Relaxed point defects in Y2W2O9 (P21/c)

Each is one defect in a periodic cell, named by the atoms that it adds and removes. Nearby atoms may have rearranged, and its site needn't be the most stable one. Unless it was free, the lattice is the bulk crystal's, which may come from another functional.

O in place of one Y atom (O73W16Y15, charge -4, atomic moments summing to 0.9 μB), loosely relaxed in r2SCAN:
104
Lattice="-4.7046 0 -8.6834 7.5366 -9.6274 0.0031 -7.5366 -9.6274 -0.0031" pbc="T T T"
W -5.428 -17.036 -8.37
W -5.365 -7.452 -8.389
Y -6.321 -13.837 -8.092
Y -6.517 -4.325 -8.12
O -5.488 -11.617 -8.05
O -10.347 -10.752 -8.045
O -5.515 -1.954 -7.977
O -8.784 -8.57 -7.931
O -2.943 -10.779 -7.765
O -1.18 -8.529 -7.817
O -4.588 -15.404 -7.729
O -4.661 -5.764 -7.718
O -6.996 -6.531 -7.524
O 0.586 -6.484 -7.508
O -3.294 -3.522 -7.482
O -1.854 -15.348 -7.356
O -3.297 -13.189 -7.428
Y -7.099 -10.231 -7.372
O -1.923 -5.711 -7.351
O -8.073 -12.382 -7.288
O -0.597 -12.411 -7.219
Y 0.323 -10.139 -7.197
O -5.18 -8.732 -7.117
O 2.281 -8.698 -7.105
W -8.623 -7.297 -6.686
W -1.129 -7.231 -6.635
W -2.201 -12.09 -6.362
W -2.162 -2.446 -6.397
O -5.653 -3.903 -6.044
O -5.612 -13.569 -5.884
O -2.697 -17.218 -5.801
Y -3.558 -15.021 -5.693
O -8.942 -10.513 -5.722
O -2.713 -7.596 -5.739
Y -3.684 -5.357 -5.691
O -1.441 -10.53 -5.627
O -7.482 -8.348 -5.602
O 0.064 -8.325 -5.554
O -3.835 -1.76 -5.609
O -3.889 -11.402 -5.423
O -6.228 -10.623 -5.283
O 1.32 -10.643 -5.275
O -1.98 -3.731 -5.163
O -0.403 -15.584 -5.061
O -2.051 -13.377 -5.094
O -0.43 -5.984 -5.054
Y -4.374 -9.146 -4.961
Y 3.13 -9.187 -4.89
O -5.207 -6.83 -4.934
O 2.344 -6.725 -4.915
W 2.113 -12.354 -4.68
W -5.452 -12.298 -4.625
W -6.826 -6.958 -4.002
W 0.764 -6.974 -4.011
O 0.536 -12.554 -3.782
Y -7.921 -10.077 -3.75
O -4.29 -3.854 -3.847
O -7.075 -12.435 -3.749
Y -0.331 -10.036 -3.739
O -2.617 -15.521 -3.563
O -4.331 -13.322 -3.581
O -2.686 -5.896 -3.573
O 1.47 -8.623 -3.472
O -5.993 -8.652 -3.415
O 2.877 -11.007 -3.304
O 4.383 -8.638 -3.159
O -0.877 -7.859 -3.152
O -0.737 -17.487 -3.142
O -4.805 -10.918 -3.057
O -2.088 -11.705 -3.017
O -3.284 -8.743 -3.006
Y -1.212 -4.148 -2.96
O -2.087 -1.972 -2.974
Y -1.085 -13.893 -2.929
O 0.958 -15.298 -2.77
O 0.856 -5.67 -2.757
W -2.622 -16.792 -2.255
W -2.526 -7.172 -2.323
W -3.597 -11.992 -2.03
W 3.913 -11.731 -1.843
O -0.021 -10.683 -1.661
O -7.092 -10.496 -1.583
O -4.153 -6.867 -1.451
Y -5.055 -9.073 -1.379
O 3.453 -6.606 -1.42
O -2.869 -3.786 -1.36
O -1.3 -15.671 -1.266
O -2.812 -13.509 -1.301
O 2.315 -12.805 -1.175
O -5.288 -12.705 -1.174
O 2.365 -10.481 -1.229
O -1.45 -6.035 -1.23
O -0.021 -13.39 -0.979
O -0.135 -3.779 -0.951
O -3.394 -10.693 -0.805
O 5.677 -8.375 -0.758
O -1.867 -8.442 -0.706
O 0.902 -17.281 -0.553
Y 1.738 -14.935 -0.6
O 4.682 -10.767 -0.613
O 0.836 -7.521 -0.64
Y 1.703 -5.294 -0.609
W 0.826 -11.661 -0.451
W 0.674 -2.134 -0.311

O in place of one Y atom (O73W16Y15, charge +2, atomic moments summing to 0.9 μB), loosely relaxed in r2SCAN:
104
Lattice="-4.7046 0 -8.6834 7.5366 -9.6274 0.0031 -7.5366 -9.6274 -0.0031" pbc="T T T"
W -5.346 -17.177 -8.269
W -5.441 -7.466 -8.327
Y -6.569 -14.057 -8.064
O -5.583 -2.009 -8.108
O -5.704 -11.571 -8.028
O -10.369 -10.825 -7.966
O -2.899 -10.749 -8.048
Y -6.378 -4.32 -7.998
O -1.252 -8.561 -7.862
O -8.826 -8.5 -7.888
O -4.601 -15.437 -7.721
O -4.594 -5.773 -7.742
O -3.325 -13.109 -7.563
O 0.614 -6.609 -7.506
O -6.896 -6.52 -7.501
O -3.324 -3.577 -7.466
O -1.775 -15.259 -7.415
Y 0.424 -10.136 -7.421
O -1.769 -5.725 -7.428
O -8.133 -12.479 -7.292
O -0.571 -12.327 -7.313
Y -7.283 -10.131 -7.284
O 2.367 -8.813 -7.087
O -5.218 -8.748 -7.091
W -1.097 -7.271 -6.622
W -8.689 -7.2 -6.637
W -2.146 -12.002 -6.444
W -2.146 -2.49 -6.386
O -5.624 -13.553 -5.984
O -2.67 -17.036 -5.757
O -2.702 -7.568 -5.777
Y -3.556 -5.371 -5.797
O -5.644 -3.994 -5.832
Y -3.601 -14.953 -5.724
O -8.941 -10.581 -5.698
O -1.521 -10.446 -5.712
O -3.893 -11.387 -5.588
O -7.478 -8.302 -5.575
O 0.098 -8.319 -5.567
O -3.884 -1.97 -5.5
O 1.151 -10.733 -5.397
O -6.211 -10.607 -5.304
O -1.999 -13.294 -5.204
O -2.01 -3.759 -5.107
O -0.423 -15.56 -5.043
Y -4.327 -9.212 -4.956
O -5.185 -6.72 -4.958
O -0.464 -5.955 -5.022
O 2.342 -6.676 -4.922
W 2.061 -12.182 -4.77
W -5.422 -12.301 -4.713
W -6.739 -6.961 -4.103
W 0.822 -6.972 -4.103
O 3.347 -9.476 -3.936
O -7.009 -12.466 -3.79
Y -0.38 -10.175 -3.755
Y -7.822 -10.137 -3.774
O -4.259 -13.289 -3.695
O 0.552 -12.414 -3.645
O -2.668 -15.513 -3.548
O 4.487 -9.113 -3.474
O -2.747 -5.864 -3.546
O -6.041 -8.601 -3.402
O -4.391 -3.421 -3.374
O -0.932 -17.604 -3.168
O 2.787 -10.625 -3.18
O -0.93 -7.95 -3.238
Y -1.053 -13.818 -3.079
O -4.745 -10.899 -3.135
O 1.189 -8.532 -3.109
Y -0.945 -4.361 -3.07
O -2.02 -11.65 -2.967
O -3.29 -8.673 -3.016
O -1.943 -2.031 -2.966
O 0.872 -15.378 -2.765
O 0.918 -5.717 -2.785
W -2.355 -16.753 -2.305
W -2.606 -7.11 -2.266
W 4.113 -12.055 -2.027
W -3.597 -11.975 -2.046
O 3.482 -7.327 -1.676
O 0.407 -10.574 -1.558
O -7.003 -10.509 -1.584
O -2.844 -13.535 -1.373
O -4.163 -6.817 -1.378
Y -5.06 -9.067 -1.338
O -1.348 -6.099 -1.295
O -1.416 -15.644 -1.244
O -5.273 -12.699 -1.214
O 2.285 -12.654 -1.183
O -2.756 -3.875 -1.243
Y 2.274 -9.161 -1.08
O -0.117 -13.431 -0.966
O -0.078 -3.828 -0.977
O 4.08 -10.668 -0.867
O -3.437 -10.707 -0.789
O -1.862 -8.453 -0.712
O 5.759 -8.5 -0.691
O 0.916 -17.261 -0.584
Y 1.685 -14.984 -0.585
Y 1.698 -5.29 -0.631
O 0.905 -7.567 -0.51
W 0.51 -11.808 -0.253
W 0.716 -2.167 -0.335

O in place of one W atom (O73W15Y16, charge +2), loosely relaxed in r2SCAN:
104
Lattice="-4.7046 0 -8.6834 7.5366 -9.6274 0.0031 -7.5366 -9.6274 -0.0031" pbc="T T T"
W -5.311 -7.496 -8.387
W -5.384 -17.051 -8.301
O -5.607 -2 -8.158
Y -6.601 -13.935 -8.099
Y -6.378 -4.374 -8.138
O -5.552 -11.63 -7.966
O -10.402 -10.746 -8.033
O -2.784 -10.867 -7.939
O -1.29 -8.566 -7.916
O -8.765 -8.539 -7.86
O -4.57 -5.817 -7.757
O -4.644 -15.386 -7.658
Y -7.22 -10.209 -7.605
Y 0.458 -10.115 -7.456
O -6.926 -6.608 -7.497
O 0.567 -6.55 -7.48
O -3.343 -3.502 -7.487
O -1.87 -15.296 -7.449
O -1.832 -5.702 -7.359
O -3.415 -13.178 -7.255
O -0.503 -12.385 -7.276
O -8.145 -12.325 -7.275
O -5.061 -8.731 -7.132
O 2.363 -8.736 -7.08
W -1.137 -7.293 -6.658
W -8.681 -7.126 -6.737
W -2.081 -12.253 -6.429
W -2.207 -2.401 -6.375
O -5.673 -3.974 -5.922
O -2.644 -17.19 -5.77
O -2.719 -7.578 -5.76
Y -3.597 -5.35 -5.731
O -5.876 -13.78 -5.629
O -9.125 -10.477 -5.623
O -1.557 -10.502 -5.579
O 0.027 -8.374 -5.613
O -3.963 -1.776 -5.562
Y -3.788 -14.952 -5.527
O -7.254 -8.575 -5.452
O -2.998 -10.837 -5.367
O -6.562 -9.911 -5.396
O 1.216 -10.665 -5.32
O -0.379 -15.865 -5.153
O -1.888 -13.431 -5.12
O -2.027 -3.698 -5.146
O -0.475 -6.007 -5.013
Y 3.184 -9.185 -4.937
Y -4.411 -9.029 -4.876
O 2.315 -6.888 -4.915
O -5.18 -6.761 -4.868
O -5.762 -12.703 -4.757
W 2.049 -12.315 -4.676
O -6.919 -12.512 -4.058
W 0.698 -7.01 -4.011
W -6.738 -6.976 -3.928
O -4.308 -13.365 -3.724
O 0.507 -12.456 -3.688
Y -8.033 -10.025 -3.653
O -4.289 -3.668 -3.65
Y -0.306 -10.122 -3.637
O -2.69 -5.914 -3.552
O -2.65 -15.511 -3.545
O 1.522 -8.687 -3.394
O -4.72 -10.825 -3.257
O -5.987 -8.547 -3.242
O -0.809 -17.476 -3.119
O 2.783 -10.936 -3.097
O -0.819 -7.909 -3.143
O -2.02 -11.684 -2.952
O 4.344 -8.754 -2.997
O -3.253 -8.722 -2.968
Y -1.059 -4.345 -3.032
Y -1.14 -13.809 -2.851
O -1.952 -2.115 -2.928
O 0.856 -15.222 -2.79
O 0.923 -5.713 -2.785
W -2.51 -16.789 -2.287
W -3.726 -11.961 -2.259
W -2.552 -7.169 -2.275
W 3.964 -12.04 -2.066
O -7.038 -10.512 -1.634
O 0.494 -10.487 -1.504
O -2.916 -13.539 -1.381
Y 2.546 -9.085 -1.397
O 3.435 -6.863 -1.429
O -4.126 -6.832 -1.392
O -5.34 -12.672 -1.292
Y -5.041 -9.08 -1.268
O -2.875 -3.962 -1.349
O -1.359 -15.717 -1.205
O -1.344 -6.115 -1.241
O 2.229 -12.722 -1.115
O -0.095 -3.834 -1.008
O -0.126 -13.432 -0.864
O -3.507 -10.744 -0.896
O 4.122 -10.757 -0.814
Y 1.662 -14.932 -0.658
O -1.83 -8.509 -0.673
O 0.936 -7.653 -0.66
O 5.703 -8.474 -0.64
Y 1.802 -5.264 -0.641
O 0.905 -17.21 -0.547
W 0.699 -2.157 -0.367
W 0.71 -11.771 -0.284

O in place of one W atom (O73W15Y16, charge +4), loosely relaxed in r2SCAN:
104
Lattice="-4.7046 0 -8.6834 7.5366 -9.6274 0.0031 -7.5366 -9.6274 -0.0031" pbc="T T T"
W -5.355 -17.054 -8.313
W -5.332 -7.509 -8.329
Y -6.58 -13.941 -8.104
Y -6.374 -4.381 -8.07
O -5.542 -2.018 -8.123
O -5.541 -11.687 -7.963
O -2.764 -10.858 -7.983
O -10.373 -10.804 -7.977
Y -7.151 -10.197 -7.937
O -1.231 -8.588 -7.916
O -8.826 -8.549 -7.916
O -4.623 -15.392 -7.685
O -4.568 -5.86 -7.702
O -1.841 -15.261 -7.493
Y 0.499 -10.139 -7.454
O -6.941 -6.63 -7.503
O 0.597 -6.587 -7.478
O -1.804 -5.739 -7.354
O -3.251 -3.578 -7.446
O -0.462 -12.38 -7.275
O -3.413 -13.155 -7.243
O -8.103 -12.136 -7.156
O -5.263 -8.832 -7.087
O 2.405 -8.74 -7.107
W -8.726 -7.147 -6.789
W -1.095 -7.32 -6.653
W -2.048 -12.254 -6.437
W -2.236 -2.478 -6.375
O -5.533 -3.885 -5.899
O -2.698 -17.121 -5.801
O -2.694 -7.616 -5.764
O -5.914 -13.789 -5.659
Y -3.569 -5.403 -5.673
Y -3.77 -14.929 -5.551
O -1.49 -10.504 -5.609
O -7.611 -9.935 -5.554
O -7.549 -8.496 -5.569
O 0.066 -8.409 -5.593
O -3.7 -1.643 -5.478
O -2.934 -10.814 -5.397
O -9.045 -10.342 -5.373
O 1.357 -10.657 -5.314
O -0.371 -15.805 -5.203
O -1.852 -13.427 -5.133
O -1.964 -3.734 -5.142
O -0.458 -6.036 -5.015
Y 3.179 -9.09 -4.929
Y -4.354 -9.012 -4.889
O 2.315 -6.861 -4.915
O -5.186 -6.813 -4.909
O -5.819 -12.707 -4.832
W 2.088 -12.272 -4.594
O -6.902 -12.526 -4.111
W 0.714 -7.007 -3.999
W -6.777 -6.949 -3.981
O -4.23 -13.356 -3.739
O 0.551 -12.492 -3.69
Y -0.304 -10.087 -3.643
O -4.209 -3.657 -3.628
O -2.703 -15.485 -3.532
O -2.64 -5.902 -3.533
O -4.718 -10.827 -3.367
O 1.548 -8.673 -3.36
O -6.107 -8.638 -3.411
Y -8.383 -9.851 -3.183
O -0.813 -17.306 -3.087
O 2.806 -10.95 -3.068
O -0.812 -7.921 -3.142
O -2.011 -11.677 -2.977
O 4.455 -8.771 -2.994
O -3.268 -8.7 -2.992
Y -1.03 -4.341 -2.979
O -1.926 -2.175 -2.856
O 0.902 -15.21 -2.841
Y -1.15 -13.81 -2.848
O 0.926 -5.715 -2.763
W -3.747 -12.005 -2.381
W -2.557 -16.724 -2.253
W -2.519 -7.169 -2.267
W 3.961 -12.106 -2.009
O -6.999 -10.492 -1.585
O 0.47 -10.532 -1.517
Y -5.05 -9.052 -1.404
O 3.367 -6.9 -1.433
O -4.112 -6.838 -1.418
O -2.895 -13.477 -1.344
O -5.352 -12.697 -1.321
Y 2.529 -9.148 -1.344
O -2.865 -4.01 -1.29
O -1.422 -15.677 -1.179
O -1.308 -6.148 -1.203
O 2.258 -12.742 -1.103
O -3.587 -10.719 -1.008
O -0.094 -13.456 -0.884
O -0.077 -3.861 -0.938
O 4.161 -10.771 -0.81
Y 1.7 -14.954 -0.694
O -1.814 -8.509 -0.718
O 5.761 -8.489 -0.705
O 0.897 -17.199 -0.621
Y 1.784 -5.308 -0.622
O 0.932 -7.733 -0.548
W 0.753 -2.169 -0.356
W 0.716 -11.799 -0.282

O in place of one W atom (O73W15Y16, charge -2), loosely relaxed in r2SCAN:
104
Lattice="-4.7046 0 -8.6834 7.5366 -9.6274 0.0031 -7.5366 -9.6274 -0.0031" pbc="T T T"
W -5.419 -17.125 -8.403
W -5.41 -7.501 -8.399
Y -6.376 -13.92 -8.105
O -5.653 -11.547 -8.062
O -2.915 -10.494 -8.108
Y -6.429 -4.407 -8.06
O -5.639 -2.021 -8.068
O -1.232 -8.538 -7.955
O -10.425 -10.787 -7.947
O -8.85 -8.513 -7.946
O -4.626 -15.46 -7.767
O -4.601 -5.833 -7.756
O -3.542 -13.191 -7.562
O -6.961 -6.567 -7.56
O 0.57 -6.572 -7.526
O -1.845 -15.277 -7.392
O -1.876 -5.731 -7.357
O -3.339 -3.539 -7.413
O -8.126 -12.397 -7.251
Y -7.242 -10.164 -7.296
Y 0.307 -10.225 -7.241
O 2.295 -8.771 -7.133
O -5.244 -8.75 -7.119
O -0.31 -12.431 -6.976
W -1.114 -7.295 -6.681
W -8.694 -7.239 -6.691
W -2.17 -2.468 -6.358
O -1.605 -12.213 -6.177
O -5.648 -13.568 -5.907
O -5.532 -3.98 -5.897
O -2.737 -17.163 -5.813
Y -3.605 -14.814 -5.828
O -2.723 -7.632 -5.814
O -9.031 -10.501 -5.677
Y -3.612 -5.409 -5.728
O -1.319 -10.848 -5.618
O -0.023 -8.453 -5.607
O -7.522 -8.306 -5.65
O -4.06 -11.285 -5.481
O -3.857 -1.763 -5.49
O -6.354 -10.58 -5.263
O -1.813 -13.213 -5.228
O 1.381 -10.618 -5.22
O -0.439 -15.567 -5.102
O -0.435 -6.034 -5.084
O -2.008 -3.748 -5.111
Y -4.436 -9.15 -4.968
Y 3.172 -9.149 -4.952
O -5.237 -6.794 -4.954
O 2.298 -6.793 -4.972
W -5.398 -12.238 -4.695
W 2.145 -12.317 -4.643
W -6.848 -6.947 -4.052
W 0.737 -6.988 -4.031
O 0.545 -12.495 -3.765
O -7.042 -12.406 -3.736
Y -7.91 -10.139 -3.709
O -2.683 -15.46 -3.626
O -4.251 -13.257 -3.631
Y -0.272 -10.201 -3.6
O -2.661 -5.895 -3.604
O -4.256 -3.679 -3.588
O -6.059 -8.616 -3.41
O 1.524 -8.638 -3.392
O -0.854 -17.472 -3.221
O -0.841 -7.916 -3.183
O 2.831 -10.922 -3.057
O 4.269 -8.695 -3.051
O -4.809 -10.888 -3.025
O -3.295 -8.722 -3.039
Y -1.052 -4.199 -2.975
Y -1.073 -13.828 -2.945
O -2.025 -11.654 -2.888
O -1.993 -2.048 -2.892
O 0.902 -15.309 -2.79
O 0.911 -5.707 -2.783
W -2.58 -16.746 -2.361
W -2.528 -7.167 -2.353
W -3.616 -11.977 -2.021
W 3.949 -12.005 -1.958
O 0.529 -10.652 -1.602
O -7.071 -10.491 -1.536
O -4.111 -6.832 -1.461
O 3.397 -6.785 -1.463
Y -5.044 -9.046 -1.412
O -1.385 -15.713 -1.284
O -2.906 -13.537 -1.294
Y 2.383 -9.204 -1.314
O -1.35 -6.124 -1.276
O -2.789 -3.938 -1.314
O -5.323 -12.69 -1.148
O 2.338 -12.688 -1.089
O -0.141 -13.405 -1.048
O -0.094 -3.84 -0.922
O -3.476 -10.702 -0.76
O 5.675 -8.447 -0.782
O 4.15 -10.73 -0.715
O -1.866 -8.497 -0.733
O 0.879 -17.292 -0.617
Y 1.693 -14.832 -0.622
O 0.89 -7.665 -0.61
Y 1.762 -5.286 -0.617
W 0.669 -2.151 -0.297
W 0.756 -11.802 -0.047

O in place of one W atom (O73W15Y16, charge -4), loosely relaxed in r2SCAN:
104
Lattice="-4.7046 0 -8.6834 7.5366 -9.6274 0.0031 -7.5366 -9.6274 -0.0031" pbc="T T T"
W -5.403 -17.15 -8.439
W -5.338 -7.504 -8.316
Y -6.353 -13.927 -8.131
O -5.596 -11.562 -8.053
Y -6.434 -4.413 -8.094
O -5.683 -1.984 -8.099
O -10.441 -10.743 -7.968
O -2.748 -10.621 -8
O -8.779 -8.551 -7.927
O -1.273 -8.479 -7.92
O -4.604 -15.47 -7.81
O -4.542 -5.797 -7.761
O -3.514 -13.243 -7.571
O 0.589 -6.497 -7.608
O -6.888 -6.591 -7.522
O -1.839 -15.387 -7.443
O -1.782 -5.583 -7.386
O -3.385 -3.479 -7.426
O -8.152 -12.325 -7.252
Y -7.149 -10.145 -7.285
O -0.51 -12.78 -7.168
O -5.068 -8.745 -7.053
O 2.396 -8.663 -7.112
Y -0.585 -10.507 -6.947
W -1.041 -7.172 -6.711
W -8.683 -7.276 -6.649
W -2.199 -2.365 -6.399
O -1.448 -12.491 -6.006
O -5.703 -13.65 -5.911
O -5.601 -3.941 -5.929
O -2.719 -17.233 -5.798
Y -3.603 -14.845 -5.84
O -2.658 -7.423 -5.821
O -7.443 -8.382 -5.655
Y -3.583 -5.307 -5.747
O -4.044 -11.51 -5.569
O -9.081 -10.448 -5.649
O 0.109 -8.198 -5.643
O -3.98 -1.691 -5.544
O -6.332 -10.677 -5.303
O 1.116 -10.649 -5.256
O -1.806 -13.57 -5.196
O -1.783 -9.994 -5.206
O -0.416 -15.693 -5.129
O -2.057 -3.642 -5.133
Y -3.833 -9.377 -5.037
Y 3.058 -9.159 -4.973
O -5.198 -6.664 -4.968
O -0.422 -5.867 -5.024
O 2.335 -6.732 -4.916
W -5.413 -12.312 -4.713
W 2.051 -12.286 -4.672
W -6.735 -7.023 -4.095
W 0.74 -6.929 -4.044
O -2.685 -15.509 -3.655
O 0.514 -12.535 -3.724
O -7.052 -12.419 -3.718
Y -7.843 -10.135 -3.744
O -4.29 -3.642 -3.654
O -4.309 -13.326 -3.597
O -2.69 -5.857 -3.566
Y -0.404 -10.15 -3.516
O -6.008 -8.626 -3.412
O 1.47 -8.615 -3.402
O -0.886 -17.545 -3.252
O -0.849 -7.833 -3.174
O -4.725 -10.907 -3.098
O 2.761 -10.91 -3.103
O 4.189 -8.72 -3.068
Y -1.091 -13.903 -2.954
Y -1.045 -4.185 -3.024
O -2.019 -11.752 -2.866
O -3.244 -8.722 -2.934
O -2.016 -1.998 -2.933
O 0.901 -15.382 -2.804
O 0.91 -5.677 -2.755
W -2.535 -16.803 -2.408
W -2.509 -7.119 -2.313
W -3.642 -12.023 -2.001
W 3.932 -11.986 -2.024
O -7.055 -10.494 -1.565
O 0.576 -10.593 -1.488
O 3.424 -6.822 -1.48
Y -5.018 -9.072 -1.408
Y 2.431 -9.136 -1.359
O -4.107 -6.827 -1.423
O -2.783 -3.909 -1.385
O -1.364 -15.713 -1.347
O -2.918 -13.591 -1.277
O -1.356 -6.102 -1.232
O -0.12 -13.391 -1.051
O -5.302 -12.672 -1.139
O 2.332 -12.714 -1.132
O -0.086 -3.813 -0.959
O -3.445 -10.718 -0.775
O 4.095 -10.728 -0.757
O 5.675 -8.445 -0.808
O 0.891 -17.317 -0.665
Y 1.697 -14.871 -0.652
O -1.772 -8.509 -0.662
O 0.931 -7.628 -0.606
Y 1.818 -5.259 -0.643
W 0.586 -2.131 -0.275
W 0.813 -11.84 -0.042

O in place of one W atom (O73W15Y16, charge -6), loosely relaxed in r2SCAN:
104
Lattice="-4.7046 0 -8.6834 7.5366 -9.6274 0.0031 -7.5366 -9.6274 -0.0031" pbc="T T T"
W -5.368 -17.125 -8.379
W -5.354 -7.507 -8.331
Y -6.36 -13.956 -8.16
O -2.732 -10.639 -8.162
O -5.6 -11.543 -8.083
Y -6.521 -4.409 -8.126
O -5.633 -1.848 -8.082
O -10.411 -10.757 -7.994
O -8.786 -8.566 -7.922
O -1.274 -8.512 -7.914
O -4.611 -15.432 -7.819
O -4.527 -5.839 -7.751
O -3.477 -13.198 -7.62
O 0.584 -6.514 -7.553
O -0.454 -12.79 -7.508
O -6.903 -6.614 -7.501
O -3.362 -3.507 -7.466
O -1.872 -15.434 -7.407
O -1.79 -5.643 -7.356
O -8.126 -12.354 -7.276
Y -7.166 -10.159 -7.309
Y -0.483 -10.815 -7.19
O -5.112 -8.764 -7.066
O 2.472 -8.612 -7.04
W -1.055 -7.253 -6.686
W -8.683 -7.305 -6.63
W -2.19 -2.398 -6.419
O -5.584 -3.95 -5.99
O -5.689 -13.586 -5.944
O -2.675 -7.441 -5.784
O -2.658 -17.339 -5.73
Y -3.447 -14.676 -5.737
O -9.021 -10.483 -5.692
Y -3.609 -5.333 -5.727
O -4.067 -11.418 -5.57
O -7.441 -8.393 -5.63
O 0.127 -8.175 -5.575
O -3.898 -1.707 -5.586
O -1.489 -11.195 -5.277
O -6.314 -10.614 -5.288
O 1.225 -10.637 -5.321
O -1.959 -9.747 -5.276
O -2.029 -3.691 -5.172
O -0.412 -15.694 -5.086
O -1.974 -13.596 -4.955
Y -4.168 -9.271 -4.969
Y 3.114 -9.184 -4.938
O -5.193 -6.763 -4.945
O 2.358 -6.701 -4.875
O -0.398 -5.842 -4.946
W -5.401 -12.281 -4.726
W 2.039 -12.277 -4.74
W -6.767 -7.032 -4.044
W 0.784 -6.929 -4.021
O 0.547 -12.561 -3.771
O -7.058 -12.395 -3.758
Y -7.866 -10.139 -3.75
O -4.264 -3.669 -3.757
O -2.772 -15.67 -3.589
O -4.348 -13.309 -3.585
Y -0.414 -10.183 -3.632
O -2.689 -5.886 -3.571
O -5.977 -8.66 -3.411
O 1.496 -8.628 -3.401
O -0.823 -17.561 -3.19
O 2.768 -10.943 -3.203
O -0.852 -7.857 -3.152
Y -1.148 -13.945 -3.119
O -4.725 -10.901 -3.086
Y -0.999 -4.221 -3.08
O 4.244 -8.795 -3.005
O -2.002 -2.024 -3.013
O -3.275 -8.727 -2.925
O 0.939 -15.385 -2.782
O -2.005 -11.732 -2.75
O 0.935 -5.694 -2.691
W -2.561 -16.862 -2.294
W -2.497 -7.147 -2.319
W 3.934 -12.063 -2.126
W -3.639 -12.036 -1.996
O 0.543 -10.624 -1.591
O -7.049 -10.483 -1.59
O -2.772 -3.981 -1.547
Y 2.392 -9.215 -1.357
Y -5.012 -9.077 -1.379
O 3.411 -6.877 -1.396
O -4.096 -6.83 -1.406
O -1.369 -15.746 -1.299
O -2.977 -13.634 -1.274
O -5.328 -12.683 -1.153
O 2.334 -12.746 -1.236
O -1.349 -6.137 -1.214
O -0.131 -13.395 -1.08
O -0.127 -3.78 -0.962
O 4.103 -10.749 -0.909
O -3.481 -10.729 -0.753
O -1.802 -8.533 -0.654
O 5.72 -8.483 -0.72
O 0.913 -17.313 -0.634
Y 1.708 -14.866 -0.626
O 0.91 -7.686 -0.609
Y 1.816 -5.237 -0.592
W 0.587 -2.116 -0.295
W 0.773 -11.868 -0.128

O in place of one W atom (O73W15Y16, charge +3, atomic moments summing to 0.9 μB), loosely relaxed in r2SCAN:
104
Lattice="-4.7046 0 -8.6834 7.5366 -9.6274 0.0031 -7.5366 -9.6274 -0.0031" pbc="T T T"
W -5.327 -17.053 -8.289
W -5.334 -7.52 -8.315
Y -6.576 -13.941 -8.056
Y -6.381 -4.396 -8.081
O -5.542 -2.026 -8.141
O -2.748 -10.875 -7.966
O -10.392 -10.817 -7.974
Y -7.174 -10.223 -7.998
O -5.526 -11.681 -7.95
O -1.232 -8.598 -7.903
O -8.826 -8.527 -7.934
O -4.556 -5.86 -7.706
O -4.605 -15.404 -7.647
O -1.748 -15.231 -7.574
Y 0.517 -10.137 -7.463
O -6.902 -6.639 -7.486
O 0.597 -6.593 -7.459
O -3.264 -3.59 -7.465
O -0.445 -12.374 -7.293
O -1.802 -5.741 -7.343
O -3.413 -13.166 -7.201
O -8.128 -12.138 -7.149
O -5.25 -8.842 -7.081
O 2.416 -8.746 -7.081
W -8.742 -7.128 -6.807
W -1.083 -7.323 -6.648
W -2.021 -12.274 -6.429
W -2.259 -2.481 -6.388
O -5.55 -3.893 -5.898
O -2.725 -17.063 -5.845
O -2.691 -7.616 -5.762
Y -3.575 -5.415 -5.677
O -6.035 -13.687 -5.647
O -1.486 -10.525 -5.588
O -7.66 -9.914 -5.634
O -7.599 -8.481 -5.581
O 0.064 -8.409 -5.577
O -3.725 -1.649 -5.479
Y -3.845 -14.846 -5.443
O -2.928 -10.851 -5.382
O -9.099 -10.324 -5.424
O 1.339 -10.666 -5.302
O -0.376 -15.821 -5.206
O -1.998 -3.743 -5.152
O -1.782 -13.451 -5.141
O -6.153 -12.435 -5.105
O -0.453 -6.034 -5.002
Y 3.183 -9.092 -4.912
Y -4.338 -9.038 -4.891
O 2.315 -6.855 -4.899
O -5.183 -6.819 -4.897
W 2.071 -12.282 -4.588
O -7.092 -12.349 -4.154
W -6.787 -6.959 -3.984
W 0.71 -7.008 -3.98
O -3.985 -13.345 -3.704
O 0.548 -12.512 -3.668
Y -0.322 -10.103 -3.61
O -4.221 -3.661 -3.622
O -2.648 -15.563 -3.531
O -6.099 -8.664 -3.463
O -2.629 -5.896 -3.539
O 1.561 -8.675 -3.351
O -4.716 -10.785 -3.316
Y -8.3 -9.92 -3.273
O -0.77 -17.368 -3.052
O 2.797 -10.955 -3.063
O -0.79 -7.919 -3.122
O 4.488 -8.807 -2.995
O -3.222 -8.691 -3.02
Y -1.023 -4.324 -2.999
O -1.969 -11.643 -2.927
O -1.938 -2.165 -2.863
O 0.884 -15.223 -2.84
Y -1.21 -13.796 -2.805
O 0.936 -5.705 -2.758
W -3.75 -12.067 -2.439
W -2.518 -7.155 -2.266
W -2.521 -16.775 -2.23
W 3.957 -12.103 -2.007
O -6.998 -10.503 -1.592
O 0.493 -10.537 -1.496
Y -5.023 -9.105 -1.455
O 3.389 -6.92 -1.434
O -4.122 -6.844 -1.45
O -5.355 -12.719 -1.346
Y 2.529 -9.147 -1.333
O -2.844 -4.009 -1.314
O -1.393 -15.699 -1.163
O -2.852 -13.43 -1.232
O -1.309 -6.143 -1.203
O 2.277 -12.756 -1.083
O -3.607 -10.707 -0.999
O -0.071 -13.466 -0.861
O -0.078 -3.872 -0.947
O 4.156 -10.77 -0.807
Y 1.688 -14.969 -0.697
O -1.801 -8.504 -0.725
O 5.76 -8.493 -0.656
O 0.906 -17.22 -0.608
Y 1.793 -5.324 -0.615
O 0.942 -7.725 -0.54
W 0.757 -2.186 -0.372
W 0.725 -11.811 -0.261
